Relaxed point defects in Cu2MgSiSe3S (Cm)

Each is one defect in a periodic cell, named by the atoms that it adds and removes. Nearby atoms may have rearranged, and its site needn't be the most stable one. Unless it was free, the lattice is the bulk crystal's, which may come from another functional.

Se in place of one Mg atom (Cu12Mg5S6Se19Si6, charge -2), loosely relaxed in r2SCAN:
48
Lattice="3.9057 -7.9372 -5.3565 4.0168 -7.9372 5.3457 -7.9224 -7.9372 0.0108" pbc="T T T"
S 2.839 -7.987 -4.458
S -0.205 -11.886 -4.041
Se -2.907 -15.857 -3.766
Mg 1.899 -11.879 -2.781
Si 1.666 -7.951 -2.711
Si -1.89 -11.929 -2.643
Se -5.834 -9.806 -1.518
Se 2.056 -17.74 -1.442
Se 2.06 -14.061 -1.415
Se 2.001 -6.104 -1.393
Se -1.904 -18.013 -1.341
Se -1.898 -13.724 -1.323
Se 6.088 -13.717 -1.295
Se -1.936 -10.072 -1.277
Se 2 -9.748 -1.329
Se -1.929 -5.769 -1.288
Cu 4.001 -17.938 -0.015
Cu 0.066 -17.818 -0.025
Cu 0.077 -13.99 -0.038
Cu 4.017 -13.853 -0.011
Cu -3.882 -13.738 0.012
Cu 4.074 -10.075 0.011
Cu 0.421 -21.968 0.142
Cu -3.951 -9.955 0.053
Cu 0.048 -9.797 0.082
Cu 0.079 -6.027 0.062
Cu -3.935 -5.861 0.085
Cu 0.372 -1.859 0.183
Se -3.77 -15.874 1.205
S -0.164 -15.904 1.185
Se 0.289 -11.933 1.214
S 3.795 -11.95 1.247
Se 0.335 -19.85 1.251
Se 3.797 -15.896 1.326
S -4.187 -11.889 1.262
Se -3.734 -7.922 1.311
S -0.061 -7.919 1.318
Se 0.238 -3.958 1.314
Mg 5.969 -11.954 2.407
Mg -2.01 -11.885 2.389
Si -1.882 -15.883 2.494
Si -1.859 -7.947 2.54
Si 2.098 -11.925 2.603
Mg 1.694 -15.865 2.748
Si -5.831 -11.878 2.708
Mg 2.015 -7.938 2.674
Se -1.774 -14.017 3.805
Se 2.161 -10.142 4.01

Se in place of one Mg atom (Cu12Mg5S6Se19Si6, charge -4), loosely relaxed in r2SCAN:
48
Lattice="3.9057 -7.9372 -5.3565 4.0168 -7.9372 5.3457 -7.9224 -7.9372 0.0108" pbc="T T T"
S -0.252 -11.93 -3.997
Si 2.497 -7.91 -3.103
Se -3.171 -15.784 -2.866
Mg 1.933 -11.874 -2.834
Si -2.005 -19.698 -2.724
Si -1.916 -11.913 -2.572
Se 2.044 -17.796 -1.491
Se 2.077 -14.08 -1.458
Se 5.899 -13.612 -1.475
Se 2.039 -9.735 -1.494
Se 1.964 -6.132 -1.49
Se -5.889 -9.739 -1.371
Se -1.972 -9.978 -1.321
Se -1.996 -5.909 -1.332
Se -1.855 -18.092 -1.188
Se -1.913 -13.471 -0.999
Cu 0.115 -21.904 -0.055
Cu 3.948 -10.109 -0.062
Cu 0.097 -9.763 -0.055
Cu 0.154 -17.879 0.045
Cu 3.917 -17.945 0.029
Cu 0.164 -14.137 -0.045
Cu 3.985 -13.886 0.02
Cu -4.099 -13.808 0.004
Cu 0.06 -6.038 0.003
S 6.911 -15.908 0.054
Cu -3.945 -9.934 0.099
Cu -3.964 -5.901 0.118
Cu 0.68 -1.43 0.649
Se 0.311 -11.982 1.104
S -0.171 -15.95 1.237
S -4.221 -11.878 1.246
Se 0.222 -3.803 1.157
Se 0.286 -19.918 1.324
Se -3.812 -15.914 1.291
Se 4.067 -15.917 1.303
S 3.798 -11.974 1.273
S -0.002 -7.942 1.323
Se -3.763 -7.929 1.398
Mg -2.004 -11.934 2.284
Mg 1.915 -15.893 2.519
Mg 5.923 -11.907 2.542
Si -1.829 -7.977 2.506
Si -1.908 -15.879 2.562
Si 2.05 -12.048 2.564
Mg 2.011 -8.035 2.949
Se -1.841 -13.993 3.875
Se 1.993 -10.359 3.971

Se in place of one Mg atom (Cu12Mg5S6Se19Si6, charge +1, atomic moments summing to 0.8 μB), loosely relaxed in r2SCAN:
48
Lattice="3.9057 -7.9372 -5.3565 4.0168 -7.9372 5.3457 -7.9224 -7.9372 0.0108" pbc="T T T"
S 3.531 -7.915 -4.165
S -0.23 -11.891 -4.077
Se -2.086 -16.447 -3.132
Mg 1.879 -11.91 -2.798
Si -1.94 -11.881 -2.743
Si 1.909 -7.927 -2.742
Se 1.985 -17.72 -1.377
Se 2.022 -14.051 -1.358
Se -1.956 -13.679 -1.374
Se 5.953 -13.738 -1.361
Se -1.946 -10.054 -1.366
Se 2.001 -9.761 -1.372
Se -5.925 -9.742 -1.369
Se 1.968 -6.113 -1.363
Se -1.938 -18.088 -1.35
Se -1.966 -5.776 -1.347
Cu -0.024 -13.953 -0.055
Cu -3.916 -13.742 -0.064
Cu 0.01 -21.924 0.017
Cu 3.964 -17.966 -0.011
Cu 0.018 -17.733 0.045
Cu 3.962 -13.777 0.043
Cu -3.929 -9.995 -0.002
Cu 3.977 -9.993 0.006
Cu 0.012 -9.798 0.013
Cu 0.004 -6.065 0.025
Cu -3.962 -5.827 0.02
Cu -0.009 -1.857 -0.002
Se 0.212 -19.834 1.235
Se 4.107 -15.884 1.221
Se -3.723 -15.836 1.203
S -4.135 -11.899 1.241
Se 0.233 -11.898 1.202
Se -3.611 -7.92 1.196
Se 0.206 -3.96 1.217
S -0.182 -15.837 1.258
S 3.809 -11.886 1.267
S -0.13 -7.941 1.282
Si -5.853 -11.995 2.539
Mg -1.999 -11.918 2.52
Mg 2.001 -7.94 2.539
Si -1.897 -15.86 2.584
Mg 1.911 -15.845 2.567
Si 2.074 -11.908 2.578
Mg 5.92 -11.9 2.564
Si -1.816 -7.938 2.633
Se -1.916 -14.044 3.984
Se 2.033 -10.089 3.96

Se in place of one Mg atom (Cu12Mg5S6Se19Si6, charge -1, atomic moments summing to 0.8 μB), loosely relaxed in r2SCAN:
48
Lattice="3.9057 -7.9372 -5.3565 4.0168 -7.9372 5.3457 -7.9224 -7.9372 0.0108" pbc="T T T"
S 2.939 -7.945 -4.456
S -0.202 -11.9 -4.05
Se -2.834 -15.841 -3.73
Mg 1.901 -11.915 -2.781
Si -1.89 -11.936 -2.668
Si 1.687 -7.956 -2.688
Se -1.889 -18.002 -1.364
Se 2.057 -17.729 -1.411
Se 2.064 -14.071 -1.388
Se -1.908 -13.763 -1.373
Se -5.853 -9.78 -1.443
Se 2.005 -6.111 -1.385
Se 6.061 -13.718 -1.33
Se -1.933 -10.1 -1.286
Se 2.025 -9.764 -1.346
Se -1.93 -5.784 -1.305
Cu 4.009 -17.957 -0.005
Cu 0.057 -17.799 -0.015
Cu 0.045 -13.992 -0.043
Cu -3.868 -13.757 -0.005
Cu 4.026 -13.831 -0.001
Cu 4.093 -10.069 -0.003
Cu 0.263 -21.976 0.12
Cu -3.93 -9.966 0.063
Cu 0.056 -9.791 0.055
Cu 0.063 -6.016 0.059
Cu -3.924 -5.87 0.075
Cu 0.214 -1.815 0.116
Se -3.753 -15.881 1.212
S -0.175 -15.896 1.222
Se 0.278 -11.924 1.212
Se 0.303 -19.848 1.263
Se 3.862 -15.9 1.305
S -4.16 -11.904 1.255
S 3.808 -11.936 1.253
Se -3.709 -7.928 1.307
S -0.072 -7.92 1.305
Se 0.248 -3.938 1.299
Mg -2.005 -11.876 2.437
Si -1.891 -15.871 2.533
Mg 5.952 -11.927 2.466
Si 2.101 -11.945 2.592
Si -1.849 -7.949 2.56
Mg 2.012 -7.94 2.63
Mg 1.74 -15.89 2.724
Si -5.813 -11.866 2.681
Se -1.808 -14.017 3.869
Se 2.135 -10.14 3.994

Se in place of one Mg atom (Cu12Mg5S6Se19Si6, charge -3, atomic moments summing to 0.7 μB), relaxed in r2SCAN:
48
Lattice="3.9057 -7.9372 -5.3565 4.0168 -7.9372 5.3457 -7.9224 -7.9372 0.0108" pbc="T T T"
S -0.253 -11.91 -4.024
Si 2.416 -7.995 -3.038
Se -3.12 -16.032 -2.921
Mg 1.918 -11.917 -2.848
Si -1.906 -11.882 -2.597
Se 2.025 -17.777 -1.459
Se 2.021 -9.785 -1.47
Se 2.032 -6.179 -1.493
Se 2.091 -14.079 -1.433
Se 5.949 -13.551 -1.411
Se -5.855 -9.756 -1.402
Se -1.959 -9.971 -1.321
Se -1.987 -5.876 -1.335
Se -1.946 -18.012 -1.24
Se -1.919 -13.537 -1.134
Cu 0.133 -14.091 -0.068
Cu 0.141 -21.891 0.035
Cu 3.927 -17.928 0.016
Cu 0.082 -17.831 0.001
Cu 4.004 -13.888 0.037
Cu -4.038 -13.774 0.012
Cu 3.915 -10.089 0.002
Cu 0.08 -9.762 -0.023
Cu 0.082 -6.091 -0.044
Cu -3.927 -9.92 0.093
Cu -3.95 -5.888 0.112
S 6.956 -15.877 0.154
Cu 0.657 -1.543 0.53
Se 0.273 -11.965 1.12
Se 0.216 -3.876 1.13
S -0.179 -15.913 1.225
Se 0.276 -19.87 1.313
Se -3.818 -15.883 1.302
Se 4.08 -15.92 1.321
S 3.788 -11.969 1.284
S -4.206 -11.857 1.25
S 0.004 -7.938 1.337
Se -3.736 -7.916 1.385
Mg -2.009 -11.923 2.355
Mg 1.906 -15.874 2.526
Mg 5.915 -11.94 2.544
Si -1.823 -7.969 2.523
Si -1.903 -15.873 2.558
Si 2.03 -12.014 2.565
Si -5.923 -11.762 2.593
Mg 2.01 -7.973 2.952
Se -1.841 -14.01 3.899
Se 1.997 -10.31 3.964

Se in place of one Mg atom (Cu12Mg5S6Se19Si6, charge -5, atomic moments summing to 0.6 μB), loosely relaxed in r2SCAN:
48
Lattice="3.9057 -7.9372 -5.3565 4.0168 -7.9372 5.3457 -7.9224 -7.9372 0.0108" pbc="T T T"
S -0.276 -11.956 -3.97
Si 2.655 -7.917 -3.226
Se -2.995 -15.657 -3.015
Mg 1.895 -11.848 -2.771
Si -2.061 -19.653 -2.699
Si -1.941 -11.903 -2.544
Se 2.009 -17.861 -1.554
Se 2.051 -14.089 -1.481
Se 5.878 -13.576 -1.477
Se 2.076 -9.786 -1.405
Se -5.869 -9.733 -1.358
Se 1.974 -6.104 -1.44
Se -1.942 -9.949 -1.326
Se -1.985 -5.959 -1.318
Se -1.899 -18.039 -1.17
Se -1.962 -13.4 -0.884
S 7.022 -15.899 -0.136
Cu 0.147 -14.169 -0.073
Cu 0.143 -21.859 -0.012
Cu 3.849 -17.999 0.009
Cu 0.14 -17.854 0.015
Cu 3.964 -13.877 -0.001
Cu 3.951 -10.153 0.019
Cu 0.122 -9.767 -0.022
Cu 0.076 -6.044 0.011
Cu -4.156 -13.8 0.082
Cu -3.913 -9.935 0.085
Cu -3.968 -5.898 0.108
Cu 0.639 -1.471 0.68
Se 0.351 -12.019 1.1
S -0.2 -15.951 1.244
Se 4.008 -15.946 1.195
Se 0.169 -3.784 1.186
Se 0.27 -19.871 1.337
Se -3.825 -15.918 1.317
S 3.827 -12.014 1.334
S -4.283 -11.836 1.27
S 0.022 -7.944 1.347
Se -3.724 -7.931 1.374
Mg -2.01 -11.972 2.15
Mg 1.927 -15.898 2.448
Si -1.811 -8.001 2.507
Si -1.926 -15.871 2.586
Si 2.059 -12.093 2.585
Mg 5.932 -11.922 2.616
Mg 2.021 -8.041 2.974
Se -1.835 -13.955 3.844
Se 1.938 -10.405 3.976

Se in place of one Si atom (Cu12Mg6S6Se19Si5, charge +1, atomic moments summing to 0.8 μB), relaxed in r2SCAN:
48
Lattice="3.9057 -7.9372 -5.3565 4.0168 -7.9372 5.3457 -7.9224 -7.9372 0.0108" pbc="T T T"
S -0.191 -11.958 -4.07
S 3.724 -7.944 -4.116
Mg -2.082 -15.893 -2.849
Si -1.936 -11.942 -2.779
Mg 1.932 -11.919 -2.796
Si 2.03 -7.932 -2.784
Se -1.962 -18.023 -1.395
Se -1.958 -13.768 -1.393
Se 5.908 -13.742 -1.394
Se -1.971 -10.122 -1.408
Se -5.974 -9.769 -1.364
Se 2.057 -9.769 -1.404
Se 2.076 -6.092 -1.421
Se -1.964 -5.762 -1.385
Se 1.95 -17.803 -1.129
Se 1.929 -13.926 -1.147
Cu -3.996 -10.066 -0.053
Cu 0.049 -9.83 -0.112
Cu 0.081 -6.008 -0.114
Cu -0.045 -21.956 -0.033
Cu 3.981 -18.003 0.044
Cu -3.916 -13.759 0.014
Cu 3.999 -10.006 -0.008
Cu -3.991 -5.866 -0.029
Cu -0.044 -1.884 -0.004
Cu -0.071 -17.776 0.084
Cu -0.081 -13.939 0.103
Cu 3.957 -13.739 0.052
Se -3.844 -7.97 1.047
S 0.042 -7.921 0.967
Se 0.232 -19.893 1.208
Se -3.709 -15.863 1.208
Se 4.189 -15.875 1.234
Se 0.184 -11.848 1.247
Se 0.223 -3.969 1.201
S -0.173 -15.872 1.311
S -4.12 -11.908 1.287
S 3.786 -11.861 1.28
Mg 5.93 -11.891 2.511
Mg 1.979 -7.922 2.47
Si -1.902 -15.876 2.6
Mg 1.971 -15.871 2.564
Si -5.859 -11.916 2.585
Mg -2.028 -11.887 2.606
Si 2.054 -11.876 2.585
Se -1.854 -7.915 2.628
Se -1.949 -14.059 3.983
Se 2.018 -10.048 3.955

Cu in place of one S atom (Cu13Mg6S5Se18Si6, charge +1), relaxed in r2SCAN:
48
Lattice="3.9057 -7.9372 -5.3565 4.0168 -7.9372 5.3457 -7.9224 -7.9372 0.0108" pbc="T T T"
Cu 3.528 -7.936 -4.513
S -0.268 -11.909 -4.085
Mg -2.142 -15.857 -2.929
Si -1.974 -11.921 -2.757
Mg 1.843 -11.899 -2.785
Si 2.068 -7.944 -2.767
Se -2.014 -17.984 -1.437
Se 1.968 -14.051 -1.363
Se -2.024 -13.766 -1.406
Se 5.868 -13.713 -1.391
Se -1.969 -10.088 -1.391
Se 1.97 -9.767 -1.356
Se -1.99 -5.815 -1.396
Se 1.956 -17.697 -1.347
Se -5.867 -9.721 -1.335
Se 1.958 -6.145 -1.337
Cu 0.043 -21.619 -0.278
Cu 0.034 -2.185 -0.302
Cu -0.063 -17.764 -0.018
Cu -0.045 -14.008 -0.036
Cu -3.988 -13.781 0.009
Cu -3.891 -10.026 0.044
Cu 3.954 -10.026 -0.024
Cu -0.019 -9.819 0.028
Cu -0.057 -6.08 0.004
Cu -3.928 -5.835 0.04
Cu 3.897 -17.937 0.056
Cu 3.9 -13.763 0.055
Se -3.768 -15.881 1.224
S -0.212 -15.885 1.241
Se 4.208 -15.86 1.216
Se 0.202 -11.923 1.195
Se -3.743 -7.932 1.233
Se 0.171 -3.989 1.212
Se 0.145 -19.833 1.267
S -4.143 -11.914 1.264
S 3.785 -11.878 1.287
S -0.201 -7.947 1.291
Mg 1.94 -15.891 2.489
Mg -2.016 -11.862 2.534
Mg 1.931 -7.931 2.525
Si -1.921 -15.87 2.552
Si -5.867 -11.883 2.563
Si 2.045 -11.925 2.568
Mg 5.862 -11.929 2.62
Si -1.918 -7.937 2.614
Se -1.863 -14.045 3.964
Se 1.959 -10.084 3.97

Cu in place of one S atom (Cu13Mg6S5Se18Si6, charge -1), loosely relaxed in r2SCAN:
48
Lattice="3.9057 -7.9372 -5.3565 4.0168 -7.9372 5.3457 -7.9224 -7.9372 0.0108" pbc="T T T"
Cu 2.754 -7.943 -4.419
S -0.19 -11.91 -4.058
Mg -2.748 -15.842 -3.296
Si -1.966 -11.967 -2.791
Mg 1.937 -11.823 -2.755
Si 2.255 -7.95 -2.296
Se -2.036 -17.831 -1.515
Se -2.044 -13.857 -1.504
Se -5.738 -9.825 -1.509
Se 2.029 -14.014 -1.353
Se 6.005 -13.587 -1.367
Se -1.937 -10.123 -1.404
Se -1.92 -5.89 -1.385
Se 2.033 -17.69 -1.307
Se 1.903 -9.843 -1.074
Se 1.904 -6.039 -1.096
Cu 0.179 -1.264 -0.482
Cu 0.191 -22.55 -0.448
Cu -0.066 -17.887 -0.069
Cu -0.049 -14.042 -0.128
Cu -3.871 -9.953 0.043
Cu 4.035 -10.043 0.036
Cu 4.03 -17.907 0.098
Cu 4.013 -13.834 0.06
Cu -3.908 -13.733 0.061
Cu -3.855 -5.86 0.072
Cu -0.119 -9.821 0.218
Cu -0.109 -5.945 0.234
Se 0.258 -20.029 1.112
S -0.104 -15.941 1.141
Se 0.207 -12.009 1.237
Se 0.183 -3.724 1.172
Se -3.698 -15.862 1.267
S 3.832 -11.941 1.3
S -4.119 -11.84 1.299
Se -3.789 -7.921 1.321
Se 4.354 -15.869 1.354
S -0.163 -7.906 1.402
Si -1.771 -15.901 2.499
Mg 2.006 -15.938 2.46
Mg 5.996 -12.056 2.505
Si 2.08 -11.983 2.587
Si -5.903 -11.783 2.564
Mg -2.01 -11.845 2.561
Si -1.93 -7.922 2.649
Mg 2.048 -7.902 2.746
Se -1.703 -14.058 3.857
Se 2.093 -10.16 3.983

Cu in place of one S atom (Cu13Mg6S5Se18Si6, charge -3), relaxed in r2SCAN:
48
Lattice="3.9057 -7.9372 -5.3565 4.0168 -7.9372 5.3457 -7.9224 -7.9372 0.0108" pbc="T T T"
Cu 3.369 -8.189 -4.294
S -0.398 -11.888 -4.104
Mg 1.898 -11.433 -3.267
Mg -2.273 -15.913 -3.234
Si 1.804 -7.709 -2.851
Si -2.055 -11.957 -2.733
Se -5.849 -9.891 -1.698
Se 1.967 -13.899 -1.649
Se -2.074 -13.872 -1.467
Se -1.901 -18.049 -1.403
Se 2.057 -17.653 -1.415
Se 1.88 -9.641 -1.44
Se -2.016 -5.428 -1.383
Se 6.028 -13.991 -1.305
Se -2.1 -10.136 -1.338
Se 1.836 -5.953 -1.325
Cu 0.015 -14.091 -0.247
Cu 3.941 -10.004 -0.175
Cu 3.885 -13.881 -0.136
Cu 0.233 -22.032 0.038
Cu 0.046 -17.784 -0.028
Cu -4.033 -13.819 -0.009
Cu -0.061 -9.855 0.001
Cu -0.133 -6.065 0.05
Cu -3.96 -5.8 -0.034
Cu -4.158 -10.083 0.069
Cu 3.889 -17.753 0.192
Cu -6.976 -9.815 0.342
Se 0.122 -12.041 1.028
S 3.705 -11.934 1.015
Se -3.697 -7.938 1.142
Se 0.184 -19.921 1.164
Se -3.878 -15.928 1.229
S -0.176 -15.871 1.179
S -0.076 -7.984 1.304
Se 0.4 -4.039 1.326
Se 3.704 -15.709 1.44
S -4.088 -11.984 1.354
Mg 5.766 -12.04 2.276
Si -1.94 -15.903 2.429
Si 1.989 -11.445 2.353
Mg -1.923 -11.872 2.497
Si -1.857 -7.886 2.509
Si -5.768 -12.076 2.756
Mg 1.647 -15.669 2.869
Mg 1.949 -8.645 2.852
Se -1.859 -14.1 3.838
Se 2.358 -9.826 5.105

Cu in place of one S atom (Cu13Mg6S5Se18Si6, charge -2, atomic moments summing to 0.6 μB), relaxed in r2SCAN:
48
Lattice="3.9057 -7.9372 -5.3565 4.0168 -7.9372 5.3457 -7.9224 -7.9372 0.0108" pbc="T T T"
Cu 3.351 -8.121 -4.421
S -0.406 -11.881 -4.114
Mg -2.313 -15.903 -3.198
Mg 1.874 -11.559 -3.192
Si 1.893 -7.775 -2.793
Si -2.063 -11.936 -2.744
Se 1.964 -13.914 -1.61
Se -5.803 -9.853 -1.624
Se -2.089 -13.856 -1.482
Se -1.916 -18.03 -1.449
Se 2.059 -17.647 -1.394
Se -2.077 -10.11 -1.359
Se 1.914 -9.683 -1.428
Se -2.015 -5.43 -1.404
Se 6.01 -13.994 -1.347
Se 1.882 -6.005 -1.314
Cu -0.017 -14.088 -0.245
Cu 3.974 -10.018 -0.161
Cu 0.024 -17.749 -0.051
Cu 3.908 -13.868 -0.133
Cu 0.148 -21.893 -0.039
Cu -4.007 -13.827 0.019
Cu -0.066 -9.859 -0.012
Cu -0.135 -6.092 -0.002
Cu -3.935 -5.792 -0.031
Cu -4.096 -10.058 0.103
Cu 3.874 -17.757 0.224
Cu 0.786 -2.038 0.243
Se 0.112 -12.041 1.018
S 3.728 -11.94 1.032
Se 0.141 -19.858 1.189
Se -3.859 -15.94 1.24
S -0.184 -15.856 1.196
Se -3.729 -7.916 1.165
S -4.07 -11.975 1.346
S -0.108 -7.991 1.297
Se 0.377 -4.096 1.329
Se 3.832 -15.697 1.45
Si 1.987 -11.456 2.331
Mg 5.75 -12.018 2.359
Si -1.937 -15.887 2.457
Mg -1.916 -11.865 2.522
Si -1.876 -7.891 2.523
Si -5.754 -12.071 2.727
Mg 1.711 -15.664 2.82
Mg 1.941 -8.664 2.799
Se -1.866 -14.092 3.891
Se 2.345 -9.804 5.077

Cu in place of one Se atom (Cu13Mg6S6Se17Si6, charge -1), relaxed in r2SCAN:
48
Lattice="3.9057 -7.9372 -5.3565 4.0168 -7.9372 5.3457 -7.9224 -7.9372 0.0108" pbc="T T T"
S 3.826 -7.978 -4.379
S -0.238 -11.906 -4.079
Si 2.045 -7.524 -3.27
Mg -2.166 -15.814 -2.791
Si -1.991 -11.924 -2.772
Mg 1.817 -11.73 -2.685
Mg 1.916 -4.666 -2.294
Se -5.862 -9.887 -1.462
Se 1.908 -17.725 -1.423
Se 1.924 -14.008 -1.413
Se 5.944 -13.692 -1.449
Se -1.936 -10.074 -1.39
Se -1.986 -17.942 -1.302
Se -2.158 -13.692 -1.323
Se 2.05 -9.535 -1.342
Se -1.741 -5.738 -1.295
Cu 1.992 -7.132 -1.121
Cu 3.947 -18.102 -0.198
Cu 0.015 -1.921 -0.247
Cu 0.05 -21.841 -0.104
Cu -0.111 -14.022 -0.063
Cu 3.944 -13.779 -0.038
Cu -3.94 -9.96 -0.029
Cu 0.05 -9.776 -0.019
Cu -3.84 -5.821 -0.037
Cu -0.005 -17.786 0.092
Cu 3.945 -10.092 0.096
Cu 0.574 -5.854 0.231
Cu -4.798 -13.689 0.375
Se 4.123 -15.987 0.982
Se -3.619 -15.826 1.184
Se 0.288 -11.926 1.173
Se -3.837 -7.899 1.234
S -0.298 -7.872 1.216
Se 0.106 -19.886 1.327
S -0.06 -15.864 1.3
S -4.156 -11.783 1.332
Se 0.145 -3.789 1.331
S 3.941 -11.981 1.365
Mg 1.951 -7.798 2.232
Mg -1.953 -11.928 2.485
Si 2.145 -11.928 2.548
Si -1.809 -15.94 2.582
Mg 2.076 -15.808 2.579
Si -5.879 -11.785 2.645
Si -1.977 -7.915 2.572
Se 2.026 -10.012 3.789
Se -1.813 -14.058 3.932

Cu in place of one Se atom (Cu13Mg6S6Se17Si6, charge -3), loosely relaxed in r2SCAN:
48
Lattice="3.9057 -7.9372 -5.3565 4.0168 -7.9372 5.3457 -7.9224 -7.9372 0.0108" pbc="T T T"
S -0.133 -12.128 -4.243
S 3.75 -7.942 -4.12
Mg -1.722 -15.564 -3.311
Si -1.808 -11.495 -2.935
Mg 1.819 -11.991 -2.799
Si 2.019 -7.973 -2.817
Mg -2.026 -8.664 -2.515
Se -6.083 -9.753 -1.633
Se -1.987 -17.9 -1.512
Se -1.916 -13.52 -1.519
Se 1.988 -6.116 -1.47
Se 2.078 -17.67 -1.44
Se 1.97 -9.799 -1.407
Se -2.026 -6.054 -1.357
Se 2.117 -14.005 -1.27
Se 5.977 -13.675 -1.278
Cu -3.887 -13.691 -0.157
Se -2.199 -9.813 -0.22
Cu 0.175 -21.993 -0.097
Cu 0.018 -17.77 -0.111
Cu -0.009 -14.013 -0.091
Cu 4.004 -10.08 -0.069
Cu 3.986 -18.086 -0.009
Cu -4.321 -6.151 -0.002
Cu -0.01 -6.106 -0.031
Cu 0.045 -1.89 0.028
Cu 4.018 -13.855 0.144
Cu -4.691 -9.8 0.226
Cu 0.187 -9.663 0.237
Cu -3.328 -8.075 1.032
Se 0.287 -19.882 1.076
Se -3.719 -15.825 1.059
S -0.049 -15.923 1.249
S -4.383 -11.894 1.18
Se 0.359 -11.939 1.208
Se 0.127 -3.998 1.235
Se 4.124 -16 1.273
S 3.835 -11.933 1.307
S 0.239 -7.793 1.487
Mg -2.066 -11.481 2.046
Mg -1.878 -19.892 2.378
Si -1.861 -15.812 2.397
Si -1.743 -7.797 2.528
Si 2.111 -12.085 2.65
Si 1.967 -3.96 2.614
Mg 2.258 -7.954 2.735
Se -1.968 -13.896 3.617
Se 2.096 -10.217 4.003

Cu in place of one Se atom (Cu13Mg6S6Se17Si6, charge -2, atomic moments summing to 0.6 μB), relaxed in r2SCAN:
48
Lattice="3.9057 -7.9372 -5.3565 4.0168 -7.9372 5.3457 -7.9224 -7.9372 0.0108" pbc="T T T"
S 3.873 -8.051 -4.288
S -0.183 -11.894 -4.058
Si 2.09 -6.935 -3.645
Si -1.936 -11.909 -2.761
Mg -2.193 -15.844 -2.7
Mg 1.857 -11.62 -2.607
Mg 1.928 -4.565 -2.283
Se 5.936 -13.768 -1.569
Se 1.921 -17.71 -1.401
Se 1.97 -13.982 -1.412
Se -1.917 -10.071 -1.367
Se -5.856 -9.858 -1.442
Cu 1.997 -7.14 -1.379
Se -1.993 -18.027 -1.294
Se -2.099 -13.676 -1.311
Se -1.769 -5.744 -1.251
Se 2.03 -9.538 -1.17
Cu 3.985 -18.079 -0.186
Cu -0.006 -1.937 -0.242
Cu -0.047 -14.054 -0.071
Cu -0.104 -21.889 0.019
Cu 4.022 -13.845 0.009
Cu -3.921 -9.96 -0.01
Cu -3.89 -5.837 0
Cu -0.002 -17.775 0.09
Cu 0.041 -9.887 0.088
Cu 0.531 -5.918 0.091
Cu 3.922 -10.139 0.15
Cu -4.929 -13.711 0.291
Se 4.147 -16.02 1.079
Se -3.543 -15.84 1.134
S -0.37 -7.918 1.189
Se 0.169 -19.856 1.334
S -0.031 -15.867 1.331
Se 0.254 -12.001 1.258
S -4.159 -11.827 1.28
Se -3.876 -7.911 1.288
Se 0.126 -3.84 1.289
S 3.926 -12.015 1.404
Mg 1.948 -7.819 1.994
Mg -1.997 -11.925 2.525
Si -1.802 -15.912 2.59
Mg 2.116 -15.804 2.602
Si 2.135 -11.929 2.586
Si -5.887 -11.83 2.587
Si -1.987 -7.897 2.59
Se 2.029 -9.969 3.752
Se -1.878 -14.057 3.976

Cu in place of one Mg atom (Cu13Mg5S6Se18Si6, charge -1), relaxed in r2SCAN:
48
Lattice="3.9057 -7.9372 -5.3565 4.0168 -7.9372 5.3457 -7.9224 -7.9372 0.0108" pbc="T T T"
S -0.227 -11.916 -4.082
S 3.852 -7.951 -4.029
Cu -2.11 -15.855 -2.798
Si -1.954 -11.965 -2.752
Mg 1.901 -11.909 -2.809
Si 2.092 -7.947 -2.788
Se -1.977 -17.926 -1.447
Se 1.985 -17.703 -1.375
Se 1.984 -14.067 -1.386
Se -1.979 -13.828 -1.432
Se 5.973 -13.702 -1.378
Se -1.978 -10.109 -1.386
Se -5.932 -9.767 -1.374
Se 2.005 -9.764 -1.371
Se 2.002 -6.124 -1.388
Se -1.977 -5.806 -1.38
Cu 0.019 -21.976 0.019
Cu 3.967 -17.964 -0.008
Cu -0.042 -17.76 -0.02
Cu -0.036 -14 -0.032
Cu -3.926 -13.757 -0.011
Cu 3.968 -13.784 -0.025
Cu -3.954 -9.986 0.02
Cu 4.016 -10.039 -0.024
Cu -0.007 -9.806 -0.013
Cu 0.005 -6.069 -0.014
Cu -3.959 -5.881 0.037
Cu -0.01 -1.85 0.021
Se 0.224 -19.854 1.208
Se -3.75 -15.873 1.226
Se 4.229 -15.877 1.209
Se 0.218 -11.915 1.205
Se 0.219 -3.975 1.214
S -0.167 -15.884 1.262
S -4.136 -11.896 1.265
S 3.793 -11.915 1.255
Se -3.85 -7.941 1.294
S -0.203 -7.944 1.263
Mg 1.978 -15.897 2.523
Mg -2.016 -11.905 2.535
Mg 5.93 -11.91 2.524
Mg 1.935 -7.911 2.542
Si -1.895 -15.882 2.577
Si -5.854 -11.85 2.604
Si 2.066 -11.914 2.57
Si -1.959 -7.948 2.562
Se -1.906 -14.059 3.961
Se 2.052 -10.085 3.956

Cu in place of one Si atom (Cu13Mg6S6Se18Si5, charge -3), relaxed in r2SCAN:
48
Lattice="3.9057 -7.9372 -5.3565 4.0168 -7.9372 5.3457 -7.9224 -7.9372 0.0108" pbc="T T T"
S 3.771 -7.934 -4.113
S -0.192 -11.971 -4.023
Mg -1.977 -15.871 -2.872
Si 2.04 -7.947 -2.808
Mg 1.927 -12.051 -2.72
Si -1.925 -11.949 -2.74
Se 2.029 -9.792 -1.468
Se 2.037 -6.104 -1.451
Se -1.965 -18.023 -1.37
Se 5.94 -13.721 -1.379
Se -1.976 -10.097 -1.393
Se -5.963 -9.778 -1.41
Se -1.983 -5.788 -1.389
Se 1.985 -17.745 -1.277
Se 2.007 -14.032 -1.282
Se -1.954 -13.758 -1.325
Cu 0.047 -9.775 -0.071
Cu 0.04 -6.048 -0.075
Cu 0.017 -21.926 -0.035
Cu 3.904 -18.03 0.049
Cu 0.031 -17.769 0.035
Cu -3.966 -13.768 0.014
Cu 3.931 -13.708 0.029
Cu -3.997 -9.972 0.004
Cu 3.953 -10.005 -0.033
Cu -4.005 -5.91 0.021
Cu -0.013 -1.88 -0.007
Cu 0.066 -13.965 0.051
S -0.057 -7.917 1.128
Se -3.794 -15.872 1.234
Se 4.213 -15.869 1.191
Se 0.189 -11.841 1.241
Se -3.798 -7.951 1.2
Se 0.227 -3.975 1.204
Se 0.227 -19.886 1.256
S -0.213 -15.883 1.267
S -4.136 -11.891 1.264
S 3.781 -11.844 1.304
Mg 1.954 -15.878 2.491
Mg 5.915 -11.903 2.504
Mg 1.837 -7.936 2.5
Si -1.931 -15.868 2.574
Si -5.855 -11.902 2.585
Si 2.03 -11.878 2.591
Mg -2.023 -11.773 2.624
Cu -1.787 -7.957 2.554
Se -1.936 -14.024 3.91
Se 2.011 -10.071 4.001
